Relaxed surfaces of Zr5Pt2In4 (Pbam)

Miller indices refer to the conventional cell with roughly a = 17.4 Å, b = 7.7 Å, c = 3.4 Å. A slab's termination, or an adsorbate's site, needn't be the most stable one. Unless it was free, the lattice is the bulk crystal's, which may come from another functional.

A (011) slab (32 In, 16 Pt and 40 Zr atoms), relaxed in r2SCAN with the first 32 atoms held:
88
Lattice="8.3994 0 0 0 17.4913 0 0 0 27.5359" pbc="T T F"
Pt 3.097 3.398 11.553
In 3.267 11.336 11.629
Zr 7.965 7.425 11.852
In 4.215 16.288 12.053
Zr 0.361 3.87 12.208
Zr 0.336 12.616 12.197
In 4.882 7.542 12.352
Zr 1.132 16.17 12.553
In 5.83 2.59 12.776
Pt 6 12.144 12.852
Zr 2.098 8.746 12.985
Pt 6.596 5.347 13.119
In 6.766 14.901 13.195
Zr 3.064 1.321 13.417
In 7.714 9.949 13.619
Zr 3.861 4.876 13.774
Zr 3.835 13.621 13.762
In 8.381 1.203 13.917
Zr 4.632 10.067 14.119
In 0.93 6.155 14.341
Pt 1.1 14.093 14.417
Zr 5.598 0 14.551
Pt 1.696 3.398 14.684
In 1.866 11.336 14.76
Zr 6.564 7.425 14.983
In 2.814 16.288 15.184
Zr 7.36 3.87 15.339
Zr 7.335 12.616 15.328
In 3.481 7.542 15.483
Zr 8.131 16.17 15.684
In 4.429 2.59 15.907
Pt 4.599 12.144 15.983
In 2.564 1.164 7.763
Zr 6.53 13.627 7.754
In 3.591 6.187 8.178
Zr 7.209 10.053 8.178
In 4.496 11.264 8.331
Pt 4.325 3.398 8.432
Pt 3.995 14.046 8.395
Zr 8.246 0.105 8.513
In 5.505 16.437 8.593
Zr 0.885 7.351 8.85
In 6.229 7.41 9.02
Zr 1.806 12.615 9.136
Zr 1.828 3.874 9.164
In 7.2 2.727 9.353
Zr 2.549 16.1 9.41
Pt 7.454 12.178 9.702
Zr 3.521 8.784 9.822
In 8.16 14.964 9.981
Pt 8.022 5.347 10.063
Zr 4.494 1.398 10.181
In 0.741 9.92 10.433
Zr 5.297 4.84 10.529
Zr 5.286 13.687 10.659
In 1.378 1.186 10.799
Zr 6.033 10.048 11
In 2.397 6.185 11.219
Pt 2.45 14.091 11.286
Zr 6.959 0.018 11.409
Zr 0.737 8.764 16.127
Pt 5.246 5.346 16.25
In 5.299 14.931 16.317
Zr 1.663 1.303 16.536
In 6.318 9.931 16.737
Zr 2.41 4.941 16.877
Zr 2.399 13.585 17.007
In 6.955 1.175 17.103
Zr 3.202 10.144 17.355
Pt 8.074 14.093 17.473
In 7.935 6.219 17.555
Zr 4.175 0.038 17.714
Pt 0.242 3.432 17.834
Zr 5.147 7.354 18.126
In 0.496 11.473 18.183
Zr 5.89 3.869 18.4
Zr 5.868 12.619 18.372
In 1.467 16.155 18.515
Zr 6.811 16.097 18.686
In 2.191 7.691 18.943
Zr 7.85 8.85 19.023
Pt 3.701 5.301 19.141
Pt 3.371 12.143 19.104
In 3.2 2.518 19.205
Zr 0.487 1.307 19.358
In 4.105 14.933 19.358
Zr 1.166 4.881 19.782
In 5.132 9.909 19.773
